Relaxed structures: Pnma CoB(110) on Fm-3m TiN(100)

3 cells of CoB(110) on 8 of TiN(100), with [1-10] along [011]; the film is strained by +2.9% and +0.7% in the plane and −1.2% along its normal. The learned potential PET-MAD placed the film on the substrate, for up to three pairs of terminations. DFT then relaxed up to 6 Å on each side of the interface, with the rest of the substrate held and the rest of the film rigid, and the same atoms of each slab alone.

The interface (48 B, 48 Co, 48 N and 48 Ti atoms), relaxed in r2SCAN+rVV10:
192
Lattice="5.9858 0 0 0 11.9716 0 0 0 35.84" pbc="T T F"
N 0.001 0 6.967
N 2.994 0 6.967
N 0.001 2.993 6.967
N 2.994 2.993 6.967
N 0.001 5.985 6.967
N 2.994 5.985 6.967
N 0.001 8.978 6.967
N 2.994 8.978 6.967
Ti 1.496 1.494 7.149
Ti 4.489 1.494 7.149
Ti 1.496 4.487 7.149
Ti 4.489 4.487 7.149
Ti 1.496 7.48 7.149
Ti 4.489 7.48 7.149
Ti 1.496 10.473 7.149
Ti 4.489 10.473 7.149
N 1.496 1.495 9.13
N 4.489 1.495 9.13
N 1.496 4.488 9.13
N 4.489 4.488 9.13
N 1.496 7.48 9.13
N 4.489 7.48 9.13
N 1.496 10.473 9.13
N 4.489 10.473 9.13
Ti 2.991 2.991 9.15
Ti 5.984 2.991 9.15
Ti 2.991 5.984 9.15
Ti 5.984 5.984 9.15
Ti 2.991 8.977 9.15
Ti 5.984 8.977 9.15
Ti 2.991 11.97 9.15
Ti 5.984 11.97 9.15
Ti 1.494 1.496 11.23
Ti 4.487 1.496 11.23
Ti 1.494 4.489 11.23
Ti 4.487 4.489 11.23
Ti 1.494 7.482 11.23
Ti 4.487 7.482 11.23
Ti 1.494 10.475 11.23
Ti 4.487 10.475 11.23
N -0.001 2.992 11.26
N 2.992 2.992 11.26
N -0.001 5.984 11.26
N 2.992 5.984 11.26
N -0.001 8.977 11.26
N 2.992 8.977 11.26
N -0.001 11.97 11.26
N 2.992 11.97 11.26
N 4.49 1.492 13.349
Ti 2.998 2.986 13.348
N 1.501 4.491 13.347
N 4.486 4.485 13.311
N 4.488 7.485 13.325
N 1.502 1.491 13.359
Ti 5.984 2.987 13.369
Ti 3 5.986 13.359
Ti 5.981 5.989 13.361
N 1.499 7.485 13.363
Ti 2.996 8.983 13.38
Ti 5.979 8.982 13.39
N 1.497 10.478 13.378
N 4.488 10.477 13.367
Ti 3.002 11.969 13.393
Ti 5.985 11.97 13.385
Ti 4.479 1.517 15.443
Ti 1.539 4.465 15.448
Ti 4.468 4.478 15.395
N 5.984 5.979 15.441
Ti 4.454 7.491 15.421
N 0.007 0.007 15.508
N 3.006 0 15.536
Ti 1.529 1.505 15.479
N 0.014 2.988 15.452
N 2.998 2.985 15.511
N 2.987 5.985 15.484
Ti 1.5 7.483 15.498
N 0.008 8.981 15.5
Ti 1.513 10.484 15.535
Ti 4.493 10.463 15.472
N 2.979 8.985 15.551
N 4.466 7.476 17.444
N 1.558 1.484 17.53
Ti 5.954 3.077 17.484
N 1.533 4.519 17.499
N 4.472 4.462 17.459
Ti 5.915 5.926 17.474
Ti 3.079 0.058 17.626
Ti 5.907 0.067 17.596
N 4.506 1.558 17.641
Ti 3.101 5.937 17.639
N 1.477 7.391 17.626
Ti 5.925 8.89 17.558
N 4.51 10.448 17.649
N 1.5 10.554 17.612
Ti 3.091 8.963 17.773
Ti 2.991 2.993 17.929
B 1.091 7.088 19.074
B 1.148 10.785 19.056
Co 1.555 1.099 19.431
Co 1.506 4.852 19.397
B 0.87 2.889 19.499
Co 5.085 1.906 19.592
Co 5.081 10.039 19.581
Co 1.485 8.974 19.731
Co 5.171 6 19.895
B 5.891 11.914 20.041
B 5.725 4.015 20.119
B 5.779 7.973 20.053
B 3.173 5.943 20.2
B 3.195 1.978 20.306
B 3.188 9.985 20.305
Co 3.808 3.957 20.644
Co 3.802 8.017 20.635
Co 3.822 0.006 20.669
Co 1.515 6.906 21.073
Co 1.536 11.018 21.064
Co 1.544 2.99 21.205
B 2.174 0.989 21.444
B 2.158 4.989 21.413
B 2.186 8.986 21.501
B 5.419 10.991 21.527
B 5.394 2.963 21.564
B 5.421 7.03 21.58
Co 0.079 0.997 21.911
Co 0.08 9.005 21.908
Co 0.08 4.964 21.994
Co 3.746 6.013 22.296
Co 3.742 10.008 22.346
Co 3.732 2.007 22.353
B 4.37 0.008 22.688
B 4.356 3.985 22.699
B 4.359 8.001 22.69
B 1.666 1.96 22.91
B 1.676 5.971 22.879
B 1.659 9.99 22.887
Co 2.297 0.009 23.255
Co 2.32 4.025 23.274
Co 2.298 7.991 23.251
Co 5.94 2.974 23.614
Co 5.94 6.987 23.607
Co 5.939 10.969 23.601
B 0.59 1.014 23.995
B 0.59 5.004 23.995
B 0.59 8.995 23.995
B 3.876 3.006 24.169
B 3.876 6.996 24.169
B 3.876 10.987 24.169
Co 4.548 0.999 24.553
Co 4.548 4.99 24.553
Co 4.548 8.98 24.553
Co 2.169 1.998 24.884
Co 2.169 5.988 24.884
Co 2.169 9.979 24.884
B 2.815 3.969 25.271
B 2.815 7.959 25.271
B 2.815 11.95 25.271
B 0.16 2 25.47
B 0.16 5.991 25.47
B 0.16 9.981 25.47
Co 0.804 0.002 25.832
Co 0.804 3.993 25.832
Co 0.804 7.984 25.832
Co 4.393 2.974 26.161
Co 4.393 6.964 26.161
Co 4.393 10.955 26.161
B 5.077 1.043 26.545
B 5.077 5.033 26.545
B 5.077 9.024 26.545
B 2.376 2.984 26.772
B 2.376 6.975 26.772
B 2.376 10.965 26.772
Co 2.994 0.982 27.052
Co 2.994 4.972 27.052
Co 2.994 8.963 27.052
Co 0.708 2.004 27.458
Co 0.708 5.995 27.458
Co 0.708 9.986 27.458
B 1.331 3.987 27.898
B 1.331 7.978 27.898
B 1.331 11.968 27.898
B 4.788 2.02 28.147
B 4.788 6.01 28.147
B 4.788 10.001 28.147
Co 5.333 0.046 28.189
Co 5.333 4.036 28.189
Co 5.333 8.027 28.189
Co 3.125 3.006 28.589
Co 3.125 6.996 28.589
Co 3.125 10.987 28.589
B 3.676 0.918 28.921
B 3.676 4.908 28.921
B 3.676 8.899 28.921

The strained slab of Pnma CoB(110) alone (48 B and 48 Co atoms), relaxed in r2SCAN+rVV10:
96
Lattice="5.9858 0 0 0 11.9716 0 0 0 23.04" pbc="T T F"
B 0.887 2.948 6.642
B 0.887 6.938 6.642
B 0.887 10.929 6.642
Co 1.468 1.019 6.947
Co 1.468 5.009 6.947
Co 1.468 9 6.947
B 5.781 0.048 7.439
Co 5.263 2.054 7.389
B 5.781 4.039 7.439
Co 5.263 6.045 7.389
B 5.781 8.029 7.439
Co 5.263 10.035 7.389
B 3.282 1.99 7.73
B 3.282 5.981 7.73
B 3.282 9.971 7.73
Co 3.878 0.002 8.145
Co 3.878 3.993 8.145
Co 3.878 7.983 8.145
Co 1.593 2.962 8.473
Co 1.593 6.952 8.473
Co 1.593 10.943 8.473
B 2.193 0.99 8.803
B 2.193 4.981 8.803
B 2.193 8.971 8.803
B 5.497 3.028 9.057
B 5.497 7.019 9.057
B 5.497 11.01 9.057
Co 0.172 0.96 9.415
Co 0.172 4.95 9.415
Co 0.172 8.94 9.415
Co 3.781 2.006 9.764
Co 3.781 5.997 9.764
Co 3.781 9.987 9.764
B 4.414 0.006 10.149
B 4.414 3.997 10.149
B 4.414 7.987 10.149
B 1.734 1.988 10.31
B 1.734 5.978 10.31
B 1.734 9.969 10.31
Co 2.369 0.02 10.676
Co 2.369 4.01 10.676
Co 2.369 8.001 10.676
Co 0.017 2.987 11.063
Co 0.017 6.977 11.063
Co 0.017 10.968 11.063
B 0.656 1.015 11.435
B 0.656 5.005 11.435
B 0.656 8.996 11.435
B 3.942 3.007 11.609
B 3.942 6.997 11.609
B 3.942 10.988 11.609
Co 4.615 1.001 11.993
Co 4.615 4.991 11.993
Co 4.615 8.982 11.993
Co 2.235 1.999 12.324
Co 2.235 5.989 12.324
Co 2.235 9.98 12.324
B 2.882 3.97 12.711
B 2.882 7.961 12.711
B 2.882 11.951 12.711
B 0.226 2.001 12.91
B 0.226 5.992 12.91
B 0.226 9.982 12.91
Co 0.87 0.004 13.272
Co 0.87 3.994 13.272
Co 0.87 7.985 13.272
Co 4.459 2.975 13.601
Co 4.459 6.965 13.601
Co 4.459 10.956 13.601
B 5.143 1.044 13.985
B 5.143 5.035 13.985
B 5.143 9.025 13.985
B 2.442 2.985 14.212
B 2.442 6.976 14.212
B 2.442 10.966 14.212
Co 3.06 0.983 14.492
Co 3.06 4.973 14.492
Co 3.06 8.964 14.492
Co 0.774 2.006 14.898
Co 0.774 5.996 14.898
Co 0.774 9.987 14.898
B 1.397 3.988 15.338
B 1.397 7.979 15.338
B 1.397 11.969 15.338
Co 5.399 0.047 15.629
B 4.854 2.021 15.587
Co 5.399 4.038 15.629
B 4.854 6.011 15.587
Co 5.399 8.028 15.629
B 4.854 10.002 15.587
Co 3.191 3.007 16.029
Co 3.191 6.998 16.029
Co 3.191 10.988 16.029
B 3.742 0.919 16.361
B 3.742 4.91 16.361
B 3.742 8.9 16.361

The interface (48 B, 48 Co, 48 N and 48 Ti atoms), relaxed in r2SCAN+rVV10:
192
Lattice="5.9858 0 0 0 11.9716 0 0 0 35.84" pbc="T T F"
N 0.001 0 6.919
N 2.994 0 6.919
N 0.001 2.993 6.919
N 2.994 2.993 6.919
N 0.001 5.985 6.919
N 2.994 5.985 6.919
N 0.001 8.978 6.919
N 2.994 8.978 6.919
Ti 1.496 1.494 7.101
Ti 4.489 1.494 7.101
Ti 1.496 4.487 7.101
Ti 4.489 4.487 7.101
Ti 1.496 7.48 7.101
Ti 4.489 7.48 7.101
Ti 1.496 10.473 7.101
Ti 4.489 10.473 7.101
N 1.496 1.495 9.082
N 4.489 1.495 9.082
Ti 2.991 2.991 9.102
Ti 5.984 2.991 9.102
N 1.496 4.488 9.082
N 4.489 4.488 9.082
Ti 2.991 5.984 9.102
Ti 5.984 5.984 9.102
N 1.496 7.48 9.082
N 4.489 7.48 9.082
Ti 2.991 8.977 9.102
Ti 5.984 8.977 9.102
N 1.496 10.473 9.082
N 4.489 10.473 9.082
Ti 2.991 11.97 9.102
Ti 5.984 11.97 9.102
Ti 1.494 1.496 11.182
Ti 4.487 1.496 11.182
N -0.001 2.992 11.212
N 2.992 2.992 11.212
Ti 1.494 4.489 11.182
Ti 4.487 4.489 11.182
N -0.001 5.984 11.212
N 2.992 5.984 11.212
Ti 1.494 7.482 11.182
Ti 4.487 7.482 11.182
N -0.001 8.977 11.212
N 2.992 8.977 11.212
Ti 1.494 10.475 11.182
Ti 4.487 10.475 11.182
N -0.001 11.97 11.212
N 2.992 11.97 11.212
N 1.495 1.486 13.319
N 4.489 1.486 13.296
Ti 2.999 2.976 13.315
Ti 5.977 2.978 13.32
N 1.496 4.487 13.266
N 4.49 4.487 13.268
Ti 3 5.991 13.312
Ti 5.98 6 13.32
N 1.496 7.49 13.311
N 4.488 7.489 13.285
Ti 5.975 8.988 13.321
N 1.494 10.475 13.342
N 4.49 10.476 13.307
Ti 5.979 11.967 13.33
Ti 2.996 8.983 13.352
Ti 3.001 11.964 13.351
Ti 4.494 1.481 15.42
N 2.994 2.985 15.439
N 5.984 2.984 15.428
Ti 1.503 4.479 15.378
Ti 4.485 4.487 15.363
N 0.002 5.988 15.415
N 2.992 5.988 15.43
Ti 1.496 7.487 15.437
Ti 4.506 7.501 15.401
Ti 4.505 10.472 15.448
N 0.005 -0.001 15.512
N 2.988 -0.001 15.505
Ti 1.498 1.491 15.459
N 0.01 8.976 15.495
N 2.991 8.978 15.497
Ti 1.48 10.476 15.508
N 1.473 4.485 17.32
N 4.498 4.504 17.437
N 4.485 1.51 17.496
N 1.495 1.573 17.538
Ti 5.958 3.032 17.515
Ti 3.025 5.921 17.514
Ti 5.965 5.944 17.477
N 1.501 7.406 17.526
N 4.492 7.458 17.455
N 4.502 10.446 17.548
N 1.501 10.472 17.527
Ti 3.026 0.043 17.614
Ti 3.034 3.067 17.556
Ti 3.042 8.921 17.576
Ti 5.944 0.004 17.751
Ti 5.984 8.952 17.775
Co 1.585 2.332 19.415
Co 1.56 6.687 19.392
Co 1.572 10.488 19.411
B 2.213 4.538 19.673
B 2.194 0.457 19.847
B 2.19 8.592 19.843
B 5.582 2.546 19.941
B 5.577 6.596 19.948
B 5.542 10.547 19.949
Co 0.211 4.546 20.248
Co 0.141 0.502 20.341
Co 0.119 8.576 20.34
Co 3.839 3.522 20.541
Co 3.835 7.547 20.598
Co 3.832 11.523 20.606
B 4.46 1.559 20.895
B 4.464 5.555 20.856
B 4.428 9.563 20.91
B 1.806 3.514 21.126
B 1.783 7.542 21.209
B 1.778 11.482 21.247
Co 2.44 5.52 21.466
Co 2.451 1.527 21.551
Co 2.427 9.538 21.571
Co 0.087 2.565 21.924
Co 0.076 6.548 21.936
Co 0.048 10.54 21.981
B 0.724 0.54 22.333
B 0.728 4.537 22.27
B 0.717 8.53 22.333
B 4.013 2.55 22.419
B 3.996 6.525 22.41
B 3.999 10.532 22.45
Co 4.652 0.582 22.815
Co 4.648 4.558 22.784
Co 4.645 8.545 22.81
Co 2.308 3.535 23.18
Co 2.312 7.507 23.206
Co 2.316 11.512 23.23
B 2.948 1.563 23.574
B 2.944 5.537 23.554
B 2.948 9.529 23.586
B 0.242 3.557 23.744
B 0.237 7.533 23.762
B 0.24 11.531 23.771
Co 0.866 1.542 24.122
Co 0.866 5.533 24.122
Co 0.866 9.523 24.122
Co 4.502 2.56 24.491
Co 4.502 6.551 24.491
Co 4.502 10.541 24.491
B 5.162 0.544 24.847
B 5.162 4.534 24.847
B 5.162 8.525 24.847
B 2.454 2.535 25.03
B 2.454 6.526 25.03
B 2.454 10.516 25.03
Co 3.123 0.559 25.395
Co 3.123 4.549 25.395
Co 3.123 8.54 25.395
Co 0.766 3.536 25.777
Co 0.766 7.527 25.777
Co 0.766 11.517 25.777
B 1.407 1.558 26.171
B 1.407 5.548 26.171
B 1.407 9.539 26.171
B 4.727 3.567 26.306
B 4.727 7.558 26.306
B 4.727 11.548 26.306
Co 5.38 1.552 26.633
Co 5.38 5.543 26.633
Co 5.38 9.533 26.633
Co 2.954 2.59 27.043
Co 2.954 6.58 27.043
Co 2.954 10.571 27.043
B 3.612 0.567 27.377
B 3.612 4.558 27.377
B 3.612 8.549 27.377
B 1.017 2.542 27.759
B 1.017 6.532 27.759
B 1.017 10.523 27.759
Co 1.609 0.571 27.971
Co 1.609 4.562 27.971
Co 1.609 8.552 27.971
Co 5.298 3.544 28.233
Co 5.298 7.535 28.233
Co 5.298 11.525 28.233
B 5.876 1.512 28.648
B 5.876 5.503 28.648
B 5.876 9.493 28.648
B 3.365 3.584 28.839
B 3.365 7.575 28.839
B 3.365 11.565 28.839
Co 3.961 1.569 28.977
Co 3.961 5.56 28.977
Co 3.961 9.55 28.977

The strained slab of Pnma CoB(110) alone (48 B and 48 Co atoms), relaxed in r2SCAN+rVV10:
96
Lattice="5.9858 0 0 0 11.9716 0 0 0 22.4" pbc="T T F"
Co 1.545 2.51 6.479
Co 1.545 6.501 6.479
Co 1.545 10.491 6.479
B 2.122 0.508 6.655
B 2.122 4.498 6.655
B 2.122 8.489 6.655
B 5.618 2.569 6.842
B 5.618 6.56 6.842
B 5.618 10.55 6.842
Co 0.195 0.537 7.257
Co 0.195 4.528 7.257
Co 0.195 8.519 7.257
Co 3.9 3.51 7.51
Co 3.9 7.501 7.51
Co 3.9 11.491 7.51
B 4.475 1.559 7.733
B 4.475 5.55 7.733
B 4.475 9.54 7.733
B 1.878 3.501 8.107
B 1.878 7.491 8.107
B 1.878 11.482 8.107
Co 2.514 1.499 8.434
Co 2.514 5.49 8.434
Co 2.514 9.48 8.434
Co 0.114 2.555 8.856
Co 0.114 6.546 8.856
Co 0.114 10.536 8.856
B 0.767 0.537 9.201
B 0.767 4.528 9.201
B 0.767 8.518 9.201
B 4.064 2.542 9.321
B 4.064 6.532 9.321
B 4.064 10.523 9.321
Co 4.714 0.57 9.698
Co 4.714 4.561 9.698
Co 4.714 8.551 9.698
Co 2.366 3.525 10.1
Co 2.366 7.515 10.1
Co 2.366 11.506 10.1
B 3.009 1.548 10.466
B 3.009 5.538 10.466
B 3.009 9.529 10.466
B 0.305 3.543 10.658
B 0.305 7.533 10.658
B 0.305 11.524 10.658
Co 0.933 1.536 11.019
Co 0.933 5.527 11.019
Co 0.933 9.517 11.019
Co 4.569 2.554 11.388
Co 4.569 6.545 11.388
Co 4.569 10.535 11.388
B 5.229 0.538 11.744
B 5.229 4.528 11.744
B 5.229 8.519 11.744
B 2.521 2.529 11.928
B 2.521 6.519 11.928
B 2.521 10.51 11.928
Co 3.19 0.553 12.292
Co 3.19 4.543 12.292
Co 3.19 8.534 12.292
Co 0.834 3.53 12.675
Co 0.834 7.52 12.675
Co 0.834 11.511 12.675
B 1.475 1.552 13.068
B 1.475 5.542 13.068
B 1.475 9.533 13.068
B 4.795 3.561 13.204
B 4.795 7.552 13.204
B 4.795 11.542 13.204
Co 5.448 1.546 13.53
Co 5.448 5.536 13.53
Co 5.448 9.527 13.53
Co 3.021 2.583 13.941
Co 3.021 6.574 13.941
Co 3.021 10.565 13.941
B 3.679 0.561 14.275
B 3.679 4.552 14.275
B 3.679 8.542 14.275
B 1.084 2.535 14.656
B 1.084 6.526 14.656
B 1.084 10.516 14.656
Co 1.676 0.565 14.868
Co 1.676 4.556 14.868
Co 1.676 8.546 14.868
Co 5.365 3.538 15.13
Co 5.365 7.529 15.13
Co 5.365 11.519 15.13
B 5.943 1.506 15.545
B 5.943 5.497 15.545
B 5.943 9.487 15.545
B 3.432 3.578 15.737
B 3.432 7.568 15.737
B 3.432 11.559 15.737
Co 4.029 1.563 15.875
Co 4.029 5.554 15.875
Co 4.029 9.544 15.875
